Relaxed structures: P4/nmm CuMnAs(001) on I41md NbP(001)

4 cells of CuMnAs(001) on 5 of NbP(001), with [010] along [2-10]; the film is strained by −1.3% and −1.3% in the plane and +1.4% along its normal. The learned potential PET-MAD placed the film on the substrate, for up to three pairs of terminations. DFT then relaxed up to 6 Å on each side of the interface, with the rest of the substrate held and the rest of the film rigid, and the same atoms of each slab alone.

The strained slab of P4/nmm CuMnAs(001) alone (16 As, 16 Cu and 16 Mn atoms), relaxed in r2SCAN+rVV10:
48
Lattice="3.3343 6.6686 0 -6.6686 3.3343 0 0 0 25.6" pbc="T T F"
Cu -0.264 1.727 7.417
Cu -3.599 3.394 7.417
Cu -1.098 4.227 7.417
Cu 1.403 5.061 7.417
Cu -4.432 5.894 7.417
Cu -1.931 6.728 7.417
Cu 0.569 7.562 7.417
Cu -2.765 9.229 7.417
As 0.57 3.394 9
As -2.765 5.061 9
As 2.237 6.728 9
As -1.098 8.395 9
Mn -1.931 2.56 9.413
Mn -5.266 4.227 9.413
Mn -0.264 5.894 9.413
Mn -3.598 7.562 9.413
Mn 0.57 3.393 11.47
Mn -2.764 5.06 11.47
Mn 2.237 6.728 11.47
Mn -1.097 8.395 11.47
As -1.931 2.56 11.938
As -5.265 4.227 11.938
As -0.263 5.894 11.938
As -3.598 7.561 11.938
Cu -0.263 1.726 13.639
Cu -3.598 3.393 13.639
Cu -1.097 4.227 13.639
Cu 1.404 5.06 13.639
Cu -4.431 5.894 13.639
Cu -1.93 6.727 13.639
Cu 0.57 7.561 13.639
Cu -2.764 9.228 13.639
As 0.57 3.393 15.318
As -2.764 5.06 15.318
As 2.237 6.727 15.318
As -1.097 8.395 15.318
Mn -1.93 2.56 15.8
Mn -5.265 4.227 15.8
Mn -0.263 5.894 15.8
Mn -3.598 7.561 15.8
Mn 0.57 3.393 17.838
Mn -2.764 5.06 17.838
Mn 2.237 6.727 17.838
Mn -1.097 8.395 17.838
As -1.93 2.56 18.319
As -5.265 4.227 18.319
As -0.263 5.894 18.319
As -3.598 7.561 18.319

The interface (16 As, 16 Cu, 16 Mn, 25 Nb and 25 P atoms), relaxed in r2SCAN+rVV10:
98
Lattice="3.3343 6.6686 0 -6.6686 3.3343 0 0 0 40.32" pbc="T T F"
P -1.667 1.659 7.426
P -5.001 4.993 7.426
P -1.666 4.993 7.426
P 1.668 4.993 7.426
P -1.666 8.327 7.426
Nb -3.331 3.326 8.309
Nb 0.003 3.326 8.309
Nb -3.331 6.66 8.309
Nb 0.003 6.66 8.309
Nb -3.331 9.994 8.309
P 0.002 1.66 10.246
P -3.333 4.994 10.246
P 0.002 4.994 10.246
P -3.333 8.328 10.246
P 0.002 8.328 10.246
Nb -5 3.328 11.211
Nb -1.666 3.328 11.211
Nb -5 6.662 11.211
Nb -1.666 6.662 11.211
Nb 1.668 6.662 11.211
P 0 0 13.102
P -3.334 3.334 13.102
P 0 3.334 13.102
P -3.334 6.669 13.102
P 0 6.669 13.102
Nb -1.667 1.667 14.044
Nb -5.002 5.002 14.044
Nb -1.667 5.002 14.044
Nb 1.667 5.002 14.044
Nb -1.667 8.336 14.044
P -4.999 3.339 15.944
P -1.674 6.666 15.944
P 1.665 6.67 15.944
P -1.662 3.345 15.954
P 1.657 3.325 15.954
Nb -3.315 1.671 16.878
Nb -0.006 1.663 16.915
Nb -3.337 5.002 16.928
Nb 0 5.008 16.916
Nb -3.359 8.334 16.878
P -1.671 8.34 18.689
P -1.662 1.708 18.827
P -5.04 5.014 18.838
P -1.635 4.994 18.839
P 1.655 4.967 18.828
Nb -0.003 3.336 19.742
Nb -0.017 6.754 19.743
Nb -3.325 9.926 19.744
Nb -3.43 3.329 19.771
Nb -3.245 6.681 19.77
As -1.672 8.346 21.534
As -3.342 5.01 21.88
As 1.661 6.68 21.87
As -0.009 3.352 22.211
Mn -2.417 2.484 22.304
Mn -5.823 4.274 22.302
Mn -0.865 5.76 22.304
Mn -4.263 7.542 22.301
Mn -1.676 8.351 24.17
Mn -3.344 5.017 24.348
Mn 1.658 6.684 24.34
Mn -0.009 3.351 24.603
As -2.533 2.508 24.841
As -5.834 4.158 24.833
As -0.853 5.878 24.834
As -4.153 7.527 24.84
Cu -0.854 1.659 26.526
Cu -4.186 3.34 26.503
Cu -1.699 4.199 26.528
Cu 0.836 5.043 26.526
Cu -4.989 5.838 26.528
Cu -2.502 6.697 26.503
Cu -0.022 7.527 26.502
Cu -3.331 9.179 26.501
As -0.009 3.351 28.182
As -3.344 5.018 28.182
As 1.658 6.686 28.182
As -1.677 8.353 28.182
Mn -2.51 2.518 28.663
Mn -5.845 4.185 28.663
Mn -0.843 5.852 28.663
Mn -4.177 7.519 28.663
Mn -0.009 3.351 30.701
Mn -3.344 5.018 30.701
Mn 1.658 6.686 30.701
Mn -1.677 8.353 30.701
As -2.51 2.518 31.183
As -5.845 4.185 31.183
As -0.843 5.852 31.183
As -4.177 7.519 31.183
Cu -0.843 1.684 32.861
Cu -4.177 3.351 32.861
Cu -1.677 4.185 32.861
Cu 0.824 5.018 32.861
Cu -5.011 5.852 32.861
Cu -2.51 6.686 32.861
Cu -0.009 7.519 32.861
Cu -3.344 9.186 32.861

The strained slab of P4/nmm CuMnAs(001) alone (16 As, 16 Cu and 16 Mn atoms), relaxed in r2SCAN+rVV10:
48
Lattice="3.3343 6.6686 0 -6.6686 3.3343 0 0 0 25.6" pbc="T T F"
As -0.012 3.353 7.293
As -3.346 5.02 7.293
As 1.656 6.687 7.293
As -1.679 8.354 7.293
Mn -2.512 2.519 7.689
Mn -5.846 4.187 7.689
Mn -0.845 5.854 7.689
Mn -4.179 7.521 7.689
Mn -0.011 3.353 9.77
Mn -3.346 5.02 9.77
Mn 1.656 6.687 9.77
Mn -1.679 8.354 9.77
As -2.512 2.519 10.303
As -5.846 4.186 10.303
As -0.845 5.854 10.303
As -4.179 7.521 10.303
Cu -0.845 1.685 11.966
Cu -4.179 3.353 11.966
Cu -1.679 4.186 11.966
Cu 0.822 5.02 11.966
Cu -5.013 5.853 11.966
Cu -2.512 6.687 11.966
Cu -0.011 7.52 11.966
Cu -3.346 9.188 11.966
As -0.011 3.353 13.639
As -3.346 5.02 13.639
As 1.656 6.687 13.639
As -1.678 8.354 13.639
Mn -2.512 2.519 14.121
Mn -5.846 4.186 14.121
Mn -0.845 5.853 14.121
Mn -4.179 7.52 14.121
Mn -0.011 3.353 16.159
Mn -3.346 5.02 16.159
Mn 1.656 6.687 16.159
Mn -1.678 8.354 16.159
As -2.512 2.519 16.64
As -5.846 4.186 16.64
As -0.845 5.853 16.64
As -4.179 7.52 16.64
Cu -0.845 1.685 18.319
Cu -4.179 3.353 18.319
Cu -1.678 4.186 18.319
Cu 0.822 5.02 18.319
Cu -5.013 5.853 18.319
Cu -2.512 6.687 18.319
Cu -0.011 7.52 18.319
Cu -3.346 9.188 18.319
